Relaxed structures: Fe(110) on HfN(110) (rock salt structure)

The metal film is strained to fit the substrate, and the learned potential PET-MAD placed it. DFT then relaxed the substrate's upper half and the film's two nearest planes, with the rest of the film rigid.

The substrate's slab alone (36 Hf and 36 N atoms), relaxed in r2SCAN+rVV10:
72
Lattice="-6.3852 0 0 -3.1926 -13.5451 0 0 0 26.6581" pbc="T T F"
Hf -6.387 -13.541 5.5
Hf -3.194 -13.541 5.5
Hf -6.387 -9.026 5.5
Hf -3.194 -9.026 5.5
Hf -6.387 -4.511 5.5
Hf -3.194 -4.511 5.5
N -6.387 -11.283 5.567
N -3.194 -11.283 5.567
N -6.387 -6.768 5.567
N -3.194 -6.768 5.567
N -6.387 -2.253 5.567
N -3.194 -2.253 5.567
N -7.983 -13.54 7.036
N -4.79 -13.54 7.036
Hf -7.983 -11.283 6.962
Hf -4.791 -11.283 6.962
N -7.983 -9.025 7.036
N -4.79 -9.025 7.036
Hf -4.791 -6.768 6.962
Hf -1.598 -6.768 6.962
N -4.79 -4.51 7.036
N -1.598 -4.51 7.036
Hf -4.791 -2.253 6.962
Hf -1.598 -2.253 6.962
N -6.385 -11.288 8.647
N -3.193 -11.288 8.647
Hf -6.385 -9.03 8.647
Hf -3.193 -9.03 8.647
N -6.385 -6.773 8.647
N -3.193 -6.773 8.647
Hf -6.385 -4.515 8.647
Hf -3.193 -4.515 8.647
N -6.385 -2.257 8.647
N -3.193 -2.257 8.647
Hf -3.193 0 8.647
Hf 0 0 8.647
Hf -7.981 -11.288 10.282
Hf -4.789 -11.288 10.282
N -7.982 -9.03 10.255
N -4.789 -9.03 10.255
Hf -4.789 -6.773 10.282
Hf -1.596 -6.773 10.282
N -4.789 -4.515 10.255
N -1.596 -4.515 10.255
Hf -4.789 -2.258 10.282
Hf -1.596 -2.258 10.282
N -4.789 0 10.255
N -1.596 0 10.255
N -6.385 -11.287 11.883
N -3.193 -11.287 11.883
N -6.385 -6.772 11.883
N -3.193 -6.772 11.883
N -6.385 -2.257 11.883
N -3.193 -2.257 11.883
Hf -6.385 -9.03 11.955
Hf -3.192 -9.03 11.955
Hf -6.385 -4.515 11.955
Hf -3.193 -4.515 11.955
Hf -3.192 0 11.955
Hf 0 0 11.955
Hf -7.981 -11.288 13.406
Hf -4.789 -11.288 13.406
N -7.982 -9.029 13.351
N -4.789 -9.029 13.351
Hf -4.789 -6.773 13.406
Hf -1.596 -6.773 13.406
N -4.789 -4.514 13.351
N -1.596 -4.514 13.351
Hf -4.789 -2.258 13.406
Hf -1.596 -2.258 13.406
N -4.789 0.001 13.351
N -1.596 0.001 13.351

The strained film alone (60 Fe atoms), relaxed in r2SCAN+rVV10:
60
Lattice="-6.3852 0 0 -3.1926 -13.5451 0 0 0 26.6581" pbc="T T F"
Fe -5.518 -13.321 15.656
Fe -3.177 -12.418 15.656
Fe -7.221 -11.515 15.656
Fe -4.88 -10.612 15.656
Fe -2.538 -9.709 15.656
Fe -6.582 -8.806 15.656
Fe -4.241 -7.903 15.656
Fe -1.9 -7 15.656
Fe -5.944 -6.097 15.656
Fe -3.603 -5.194 15.656
Fe -1.261 -4.291 15.656
Fe -5.305 -3.388 15.656
Fe -2.964 -2.485 15.656
Fe -0.623 -1.582 15.656
Fe -4.667 -0.679 15.656
Fe -7.535 -12.87 17.663
Fe -5.194 -11.967 17.663
Fe -2.852 -11.064 17.663
Fe -6.896 -10.161 17.663
Fe -4.555 -9.258 17.663
Fe -2.214 -8.355 17.663
Fe -6.258 -7.452 17.663
Fe -3.917 -6.549 17.663
Fe -1.575 -5.646 17.663
Fe -5.619 -4.743 17.663
Fe -3.278 -3.84 17.663
Fe -0.937 -2.937 17.663
Fe -4.981 -2.034 17.663
Fe -2.64 -1.131 17.663
Fe -0.298 -0.228 17.663
Fe -5.529 -13.318 19.691
Fe -3.188 -12.415 19.691
Fe -7.232 -11.511 19.691
Fe -4.891 -10.608 19.691
Fe -2.549 -9.705 19.691
Fe -6.593 -8.802 19.691
Fe -4.252 -7.899 19.691
Fe -1.911 -6.996 19.691
Fe -5.955 -6.093 19.691
Fe -3.614 -5.19 19.691
Fe -1.272 -4.287 19.691
Fe -5.316 -3.384 19.691
Fe -2.975 -2.481 19.691
Fe -0.634 -1.578 19.691
Fe -4.678 -0.675 19.691
Fe -7.551 -12.866 21.71
Fe -5.21 -11.963 21.71
Fe -2.869 -11.06 21.71
Fe -6.912 -10.157 21.71
Fe -4.571 -9.254 21.71
Fe -2.23 -8.351 21.71
Fe -6.274 -7.448 21.71
Fe -3.933 -6.545 21.71
Fe -1.591 -5.642 21.71
Fe -5.635 -4.739 21.71
Fe -3.294 -3.836 21.71
Fe -0.953 -2.933 21.71
Fe -4.997 -2.03 21.71
Fe -2.656 -1.127 21.71
Fe -0.314 -0.224 21.71
